Relaxed surfaces of Ta3N (Immm)

Miller indices refer to the conventional cell with roughly a = 3.0 Å, b = 4.4 Å, c = 8.8 Å. A slab's termination, or an adsorbate's site, needn't be the most stable one. Unless it was free, the lattice is the bulk crystal's, which may come from another functional.

A (010) slab (7 N and 21 Ta atoms), relaxed in r2SCAN+rVV10 with the first 12 atoms held:
28
Lattice="2.9488 0 0 0 8.7823 0 0 0 28.4415" pbc="T T F"
Ta 0 0 11.964
Ta 0 2.886 11.964
N 1.474 4.391 11.964
Ta 0 5.897 11.964
N 0 0 14.221
Ta 1.474 1.506 14.221
Ta 1.474 4.391 14.221
Ta 1.474 7.277 14.221
Ta 0 0 16.478
Ta 0 2.886 16.478
N 1.474 4.391 16.478
Ta 0 5.897 16.478
N 1.474 4.391 7.248
Ta 0 0 7.525
Ta 0 2.923 7.53
Ta 0 5.86 7.53
N 0 0 9.678
Ta 1.474 1.519 9.711
Ta 1.474 4.391 9.738
Ta 1.474 7.263 9.711
Ta 1.474 1.519 18.73
Ta 1.474 4.391 18.704
Ta 1.474 7.263 18.73
N 0 0 18.763
Ta 0 0 20.916
Ta 0 2.923 20.911
Ta 0 5.86 20.911
N 1.474 4.391 21.194

A (103) slab (7 N and 21 Ta atoms), relaxed in r2SCAN+rVV10:
28
Lattice="4.5138 0 0 -2.2569 6.2328 0 0 0 27.4246" pbc="T T F"
N 0 4.074 7.225
Ta 0 2.02 7.512
Ta 2.257 4.016 7.503
Ta 0 6.133 7.62
N 0 2.001 9.543
Ta 2.257 2.06 9.531
Ta 0 4.142 9.547
Ta 2.257 6.122 9.487
Ta 0 2.081 11.629
Ta 2.257 4.066 11.625
Ta 0 6.156 11.61
N 2.257 6.18 11.613
Ta 2.257 1.962 13.706
Ta 0 4.095 13.712
N 2.257 4.095 13.712
Ta 2.257 6.228 13.719
Ta 0 2.034 15.814
N 2.257 2.009 15.811
Ta 2.257 4.123 15.8
Ta 0 6.108 15.795
Ta 2.257 2.067 17.938
Ta 0 4.048 17.877
Ta 2.257 6.129 17.894
N 0 6.189 17.882
Ta 0 2.057 19.805
Ta 2.257 4.173 19.921
Ta 0 6.17 19.912
N 0 4.116 20.2

A (101) slab (6 N and 18 Ta atoms), relaxed in r2SCAN+rVV10:
24
Lattice="4.5138 0 0 -2.2569 4.6321 0 0 0 30.7143" pbc="T T F"
Ta 2.257 1.659 7.974
N 0 4.375 8.385
Ta 2.257 4.46 8.66
Ta 0 2.54 9.283
Ta 2.257 0.514 10.521
N 0 3.172 11.272
Ta 2.257 3.188 11.251
Ta 0 1.236 12.031
Ta 0 3.908 13.226
N 0 1.959 13.984
Ta 2.257 1.961 13.989
Ta 0 0.021 14.767
Ta 0 2.673 15.947
N 0 0.735 16.73
Ta 2.257 0.732 16.725
Ta 2.257 3.418 17.488
Ta 0 1.457 18.683
N 2.257 4.154 19.442
Ta 0 4.137 19.464
Ta 2.257 2.18 20.193
Ta 0 0.154 21.431
Ta 0 2.866 22.054
N 2.257 2.951 22.33
Ta 2.257 1.035 22.74

A (011) slab (8 N and 24 Ta atoms), relaxed in r2SCAN+rVV10 with the first 14 atoms held:
32
Lattice="2.9488 0 0 0 9.8744 0 0 0 30.9585" pbc="T T F"
Ta 1.474 4.434 12.784
Ta 0 9.371 12.784
N 0 3.095 13.472
N 1.474 8.032 13.472
Ta 1.474 1.756 14.16
Ta 0 6.693 14.16
Ta 0 4.127 15.479
Ta 1.474 9.064 15.479
Ta 0 1.56 16.798
Ta 1.474 6.498 16.798
N 1.474 0.221 17.487
N 0 5.158 17.487
Ta 1.474 3.819 18.175
Ta 0 8.757 18.175
Ta 0 0.053 7.697
Ta 1.474 2.409 8.832
Ta 0 7.388 8.898
N 1.474 5.997 9.295
N 0 1.094 9.501
Ta 0 4.699 10.045
Ta 1.474 9.594 10.218
Ta 0 2.123 11.459
Ta 1.474 7.013 11.485
Ta 1.474 1.193 19.499
Ta 0 6.177 19.474
Ta 0 3.597 20.74
Ta 1.474 8.492 20.914
N 1.474 2.222 21.457
N 0 7.194 21.663
Ta 0 0.908 22.126
Ta 1.474 5.802 22.06
Ta 1.474 3.264 23.262
